Relaxed structures from a DFT study of a free-standing 1.05 nm thick (110) film of RhAl (Pm-3m); 5 atomic layers, with 8 N atoms/nm² adsorbed in an ordered layer on the top face

They can include metastable forms, forms that only their symmetry keeps from distorting, and reference structures, such as a clean host or a free molecule. Many lattices were held, and may come from another functional.

A film (5 Al, 1 N and 5 Rh atoms), relaxed in PBEsol:
11
Lattice="2.9774 0 0 0 4.2107 0 0 0 23.4" pbc="T T F"
Al 1.496 2.112 7.369
Rh 0.007 0.007 7.55
Al 1.495 0.008 9.527
Rh 0.006 2.113 9.607
Al 1.494 2.115 11.642
Rh 0.005 0.009 11.673
Al 1.493 0.011 13.754
Rh 0.004 2.117 13.775
Al 1.492 2.106 15.825
Rh 0.004 0.006 16.114
N 0.003 4.16 17.833

A film (5 Al, 1 N and 5 Rh atoms), relaxed in PBEsol:
11
Lattice="2.9774 0 0 0 4.2107 0 0 0 23.4" pbc="T T F"
Al 1.495 2.107 7.409
Rh 0.006 4.209 7.582
Al 1.494 0.019 9.563
Rh 0.006 2.12 9.633
Rh 0.005 0.037 11.691
Al 1.494 2.15 11.696
Al 1.493 0.07 13.764
Rh 0.005 2.194 13.816
Rh 0.004 0.23 15.92
Al 1.492 2.162 15.981
N 1.493 3.675 16.999

A film (5 Al, 1 N and 5 Rh atoms), relaxed in PBEsol:
11
Lattice="2.9774 0 0 0 4.2107 0 0 0 23.4" pbc="T T F"
Al 1.494 1.993 7.458
Rh 0.006 4.096 7.608
Al 1.494 4.106 9.594
Rh 0.006 1.999 9.662
Al 1.494 2.007 11.743
Rh 0.006 4.112 11.702
Rh 0.006 2.041 13.8
Al 1.494 4.112 13.791
Rh 0.006 0.092 15.749
Al 1.494 2.31 16.266
N 0.006 1.583 17.016

A film (5 Al, 1 N and 5 Rh atoms, net moment 0.3 μB), relaxed in r2SCAN:
11
Lattice="2.9774 0 0 0 4.2107 0 0 0 23.4" pbc="T T F"
Al 1.494 1.993 7.452
Rh 0.006 4.096 7.588
Al 1.494 4.102 9.581
Rh 0.006 1.995 9.653
Al 1.494 2.002 11.743
Rh 0.006 4.108 11.698
Rh 0.006 2.036 13.801
Al 1.494 4.104 13.798
Rh 0.006 0.09 15.758
Al 1.494 2.31 16.286
N 0.006 1.612 17.031
